Relaxed structures: P-62m NaO(10-10) on Fd-3m Si(110)

3 cells of NaO(10-10) on 4 of Si(110), with [1-213] along [1-10]; the film is strained by +2.7% and +0.8% in the plane and −0.9% along its normal. The learned potential PET-MAD placed the film on the substrate, for up to three pairs of terminations. DFT then relaxed up to 6 Å on each side of the interface, with the rest of the substrate held and the rest of the film rigid, and the same atoms of each slab alone.

The interface (8 H, 72 Na, 72 O and 96 Si atoms), relaxed in r2SCAN+rVV10:
248
Lattice="7.6806 0 0 0 10.862 0 0 0 57.6" pbc="T T F"
H 0.008 2.223 7.051
H 3.848 2.223 7.051
H 1.932 4.58 7.051
H 5.772 4.58 7.051
H 0.008 7.654 7.051
H 3.848 7.654 7.051
H 1.932 10.011 7.051
H 5.772 10.011 7.051
Si 1.927 0.02 8.267
Si 5.768 0.02 8.267
Si 0.008 1.355 8.268
Si 3.849 1.355 8.268
Si 1.927 5.451 8.267
Si 5.768 5.451 8.267
Si 0.008 6.786 8.268
Si 3.849 6.786 8.268
Si 0.006 2.723 10.168
Si 3.846 2.723 10.168
Si 1.927 4.077 10.166
Si 5.767 4.077 10.166
Si 0.006 8.154 10.168
Si 3.846 8.154 10.168
Si 1.927 9.508 10.166
Si 5.767 9.508 10.166
Si 1.922 0.004 12.081
Si 5.763 0.004 12.081
Si 0.004 1.359 12.08
Si 3.844 1.359 12.08
Si 1.922 5.435 12.081
Si 5.763 5.435 12.081
Si 0.004 6.79 12.08
Si 3.844 6.79 12.08
Si 0 2.716 13.995
Si 3.84 2.716 13.995
Si 1.92 4.073 13.995
Si 5.76 4.073 13.995
Si 0 8.146 13.995
Si 3.84 8.146 13.995
Si 1.92 9.504 13.995
Si 5.76 9.504 13.995
Si 1.92 0 15.915
Si 5.76 0 15.915
Si 0 1.358 15.915
Si 3.84 1.358 15.915
Si 1.92 5.431 15.915
Si 5.76 5.431 15.915
Si 0 6.789 15.915
Si 3.84 6.789 15.915
Si 0 2.716 17.835
Si 3.84 2.716 17.835
Si 1.92 4.073 17.835
Si 5.76 4.073 17.835
Si 0 8.146 17.835
Si 3.84 8.146 17.835
Si 1.92 9.504 17.835
Si 5.76 9.504 17.835
Si 1.92 0 19.755
Si 5.76 0 19.755
Si 0 1.358 19.755
Si 3.84 1.358 19.755
Si 1.92 5.431 19.755
Si 5.76 5.431 19.755
Si 0 6.789 19.755
Si 3.84 6.789 19.755
Si 0 2.716 21.675
Si 3.84 2.716 21.675
Si 1.92 4.073 21.675
Si 5.76 4.073 21.675
Si 0 8.146 21.675
Si 3.84 8.146 21.675
Si 1.92 9.504 21.675
Si 5.76 9.504 21.675
Si 1.92 0 23.595
Si 5.76 0 23.595
Si 0 1.358 23.595
Si 3.84 1.358 23.595
Si 1.92 5.431 23.595
Si 5.76 5.431 23.595
Si 0 6.789 23.595
Si 3.84 6.789 23.595
Si 7.654 2.733 25.477
Si 1.923 4.029 25.471
Si 3.811 8.135 25.513
Si 0.017 8.168 25.532
Si 1.918 9.54 25.531
Si 5.739 9.473 25.5
Si 3.856 2.7 25.575
Si 5.759 4.099 25.551
Si 1.874 0.126 27.4
Si 7.578 1.401 27.386
Si 1.894 5.318 27.41
Si 3.823 6.64 27.367
Si 5.724 10.833 27.389
Si 5.863 5.49 27.465
Si 0.087 6.8 27.452
Si 3.859 1.39 27.578
Si 3.833 8.311 28.931
Si 1.598 3.846 29.197
Si 1.839 9.505 29.204
Si 5.787 9.457 29.27
Si 7.382 2.592 29.367
Si 0.022 8.061 29.445
Si 3.511 2.645 29.618
Si 6.01 4.414 29.571
O 4.411 4.016 29.69
O 1.777 10.596 30.535
Na 3.858 5.936 30.817
Na 5.71 1.053 31.013
O 6.228 5.193 30.986
O 0.172 7.582 31.014
O 3.67 1.939 31.083
Na 1.419 1.805 31.425
Na 0.809 5.441 31.396
Na 3.894 9.037 31.58
Na 7.353 9.712 31.599
O 1.947 10.122 31.963
Na 6.15 7.051 32.562
Na 3.432 3.606 32.768
O 2.811 5.91 32.903
O 3.74 7.12 32.902
Na 1.522 7.891 32.906
Na 3.8 0.555 33.048
Na 6.534 4.051 32.956
O 6.159 -0.001 33.119
O 1.137 3.539 33.057
O 5.448 9.522 33.104
O 0.258 2.331 33.297
Na 0.728 0.197 33.621
Na 6.22 1.675 34.641
O 4.903 3.524 34.639
Na 1.233 5.266 34.559
O 6.656 5.86 34.636
O 7.548 7.111 34.632
Na 3.816 8.799 34.58
O 4.019 2.273 34.694
Na 4.235 5.827 34.807
O 1.595 9.424 34.822
O 2.502 10.664 34.871
Na 1.704 2.347 35.019
Na 6.717 9.318 34.965
Na 4.213 0.391 36.341
Na 6.773 4.011 36.341
Na 1.653 7.632 36.341
O 6.651 0.429 36.515
O 7.598 1.644 36.513
O 1.53 4.05 36.515
O 2.478 5.265 36.513
O 4.09 7.671 36.515
O 5.038 8.885 36.513
Na 3.779 3.408 36.686
Na 6.339 7.029 36.686
Na 1.219 10.65 36.686
O 2.821 0.44 38.259
O 3.737 1.66 38.259
Na 6.101 1.782 38.259
Na 1.417 2.366 38.258
O 5.381 4.061 38.259
O 6.297 5.28 38.259
Na 0.981 5.403 38.259
Na 3.977 5.987 38.258
O 0.261 7.682 38.259
O 1.177 8.901 38.259
Na 3.541 9.024 38.259
Na 6.538 9.607 38.258
Na 3.779 3.406 39.832
Na 6.34 7.027 39.832
Na 1.219 10.647 39.832
O 6.651 0.43 40.001
O 7.599 1.644 40.007
O 1.53 4.05 40.001
O 2.479 5.264 40.007
O 4.091 7.671 40.001
O 5.039 8.885 40.007
Na 4.214 0.389 40.175
Na 6.774 4.01 40.175
Na 1.653 7.63 40.175
Na 1.653 2.201 41.58
Na 4.213 5.822 41.58
Na 6.773 9.442 41.58
O 4.09 2.24 41.755
O 5.038 3.454 41.752
O 6.651 5.86 41.755
O 7.598 7.075 41.752
O 1.53 9.481 41.755
O 2.478 10.696 41.752
Na 6.339 1.598 41.926
Na 1.219 5.219 41.926
Na 3.779 8.839 41.926
Na 3.977 0.555 43.498
O 0.261 2.251 43.498
O 1.177 3.47 43.498
Na 3.541 3.592 43.499
Na 6.538 4.176 43.498
O 2.821 5.871 43.498
O 3.737 7.091 43.498
Na 6.101 7.213 43.499
Na 1.417 7.797 43.498
O 5.381 9.492 43.498
O 6.297 10.711 43.498
Na 0.981 10.834 43.499
Na 6.34 1.596 45.072
Na 1.219 5.216 45.072
Na 3.779 8.837 45.072
O 4.091 2.24 45.241
O 5.039 3.454 45.247
O 6.651 5.861 45.241
O 7.599 7.075 45.247
O 1.53 9.481 45.241
O 2.479 10.695 45.247
Na 1.653 2.199 45.415
Na 4.214 5.82 45.415
Na 6.774 9.441 45.415
Na 4.219 0.389 46.824
Na 6.779 4.01 46.824
Na 1.659 7.63 46.824
O 6.691 0.411 46.96
O 7.586 1.657 46.963
O 1.57 4.032 46.96
O 2.466 5.278 46.963
O 4.13 7.652 46.96
O 5.026 8.899 46.963
Na 3.778 3.416 47.18
Na 6.338 7.037 47.18
Na 1.217 10.658 47.18
Na 6.085 1.789 48.656
Na 1.421 2.366 48.748
Na 0.965 5.41 48.656
Na 3.981 5.987 48.748
Na 3.525 9.03 48.656
Na 6.542 9.607 48.748
O 2.848 0.424 48.84
O 3.732 1.668 48.847
O 5.409 4.044 48.84
O 6.292 5.289 48.847
O 0.288 7.665 48.84
O 1.171 8.91 48.847
O 6.662 0.452 50.341
Na 3.656 3.501 50.338
O 1.542 4.073 50.341
Na 6.216 7.122 50.338
O 4.102 7.694 50.341
Na 1.096 10.742 50.338
O 7.531 1.687 50.359
O 2.41 5.308 50.359
O 4.971 8.928 50.359
Na 4.502 0.193 50.559
Na 7.062 3.814 50.559
Na 1.941 7.434 50.559

The strained slab of P-62m NaO(10-10) alone (72 Na and 72 O atoms), relaxed in r2SCAN+rVV10:
144
Lattice="7.6806 0 0 0 10.862 0 0 0 33.6" pbc="T T F"
Na 1.939 1.979 7.11
Na 4.499 5.6 7.11
Na 7.059 9.22 7.11
Na 6.202 1.68 7.348
O 4.093 2.241 7.326
O 4.966 3.48 7.323
Na 1.081 5.301 7.348
O 6.653 5.862 7.326
O 7.526 7.1 7.323
Na 3.642 8.921 7.348
O 1.533 9.483 7.326
O 2.406 10.721 7.323
O 0.279 2.22 8.828
O 1.158 3.462 8.826
O 2.839 5.841 8.828
O 3.718 7.083 8.826
O 5.399 9.461 8.828
O 6.279 10.704 8.826
Na 3.969 0.541 8.915
Na 6.529 4.162 8.915
Na 1.409 7.783 8.915
Na 3.511 3.583 9.009
Na 6.072 7.203 9.009
Na 0.951 10.824 9.009
Na 6.325 1.589 10.483
Na 1.205 5.21 10.483
Na 3.765 8.831 10.483
O 4.117 2.206 10.718
O 5.012 3.456 10.721
O 6.677 5.826 10.718
O 7.572 7.077 10.721
O 1.556 9.447 10.718
O 2.452 10.697 10.721
Na 1.647 2.181 10.837
Na 4.207 5.801 10.837
Na 6.767 9.422 10.837
Na 4.199 0.375 12.261
Na 6.759 3.996 12.261
Na 1.638 7.616 12.261
O 6.637 0.414 12.435
O 7.584 1.628 12.433
O 1.516 4.034 12.435
O 2.464 5.249 12.433
O 4.076 7.655 12.435
O 5.024 8.87 12.433
Na 3.765 3.393 12.606
Na 6.325 7.013 12.606
Na 1.205 10.634 12.606
O 2.807 0.425 14.179
O 3.723 1.644 14.179
Na 6.087 1.766 14.179
Na 1.403 2.35 14.178
O 5.367 4.045 14.179
O 6.283 5.265 14.179
Na 0.966 5.387 14.179
Na 3.963 5.971 14.178
O 0.247 7.666 14.179
O 1.163 8.885 14.179
Na 3.527 9.008 14.179
Na 6.523 9.591 14.178
Na 3.765 3.39 15.752
Na 6.325 7.011 15.752
Na 1.205 10.632 15.752
O 6.637 0.414 15.922
O 7.585 1.628 15.927
O 1.516 4.035 15.922
O 2.464 5.249 15.927
O 4.076 7.655 15.922
O 5.025 8.869 15.927
Na 4.199 0.373 16.095
Na 6.76 3.994 16.095
Na 1.639 7.614 16.095
Na 1.638 2.185 17.5
Na 4.199 5.806 17.5
Na 6.759 9.427 17.5
O 4.076 2.224 17.675
O 5.024 3.439 17.672
O 6.637 5.845 17.675
O 7.584 7.059 17.672
O 1.516 9.465 17.675
O 2.464 10.68 17.672
Na 6.325 1.582 17.846
Na 1.205 5.203 17.846
Na 3.765 8.823 17.846
Na 3.963 0.54 19.418
O 0.247 2.235 19.419
O 1.163 3.454 19.418
Na 3.527 3.577 19.419
Na 6.523 4.16 19.418
O 2.807 5.856 19.419
O 3.723 7.075 19.418
Na 6.087 7.197 19.419
Na 1.403 7.781 19.418
O 5.367 9.476 19.419
O 6.283 10.696 19.418
Na 0.966 10.818 19.419
Na 6.325 1.58 20.992
Na 1.205 5.201 20.992
Na 3.765 8.821 20.992
O 4.076 2.224 21.161
O 5.025 3.438 21.167
O 6.637 5.845 21.161
O 7.585 7.059 21.167
O 1.516 9.466 21.161
O 2.464 10.68 21.167
Na 1.639 2.183 21.335
Na 4.199 5.804 21.335
Na 6.76 9.425 21.335
Na 4.205 0.373 22.744
Na 6.765 3.994 22.744
Na 1.645 7.614 22.744
O 6.676 0.395 22.88
O 7.572 1.641 22.883
O 1.556 4.016 22.88
O 2.452 5.262 22.883
O 4.116 7.636 22.88
O 5.012 8.883 22.883
Na 3.763 3.401 23.1
Na 6.324 7.021 23.1
Na 1.203 10.642 23.1
Na 6.071 1.773 24.576
Na 0.951 5.394 24.576
Na 3.511 9.014 24.576
Na 1.407 2.35 24.668
Na 3.967 5.971 24.668
Na 6.527 9.592 24.668
O 2.834 0.408 24.761
O 3.717 1.653 24.767
O 5.394 4.029 24.761
O 6.278 5.273 24.767
O 0.274 7.649 24.761
O 1.157 8.894 24.767
O 6.648 0.437 26.261
O 7.517 1.671 26.28
Na 3.642 3.485 26.259
O 1.528 4.057 26.261
O 2.396 5.292 26.28
Na 6.202 7.106 26.259
O 4.088 7.678 26.261
O 4.957 8.912 26.28
Na 1.081 10.727 26.259
Na 4.487 0.177 26.479
Na 7.048 3.798 26.479
Na 1.927 7.419 26.479
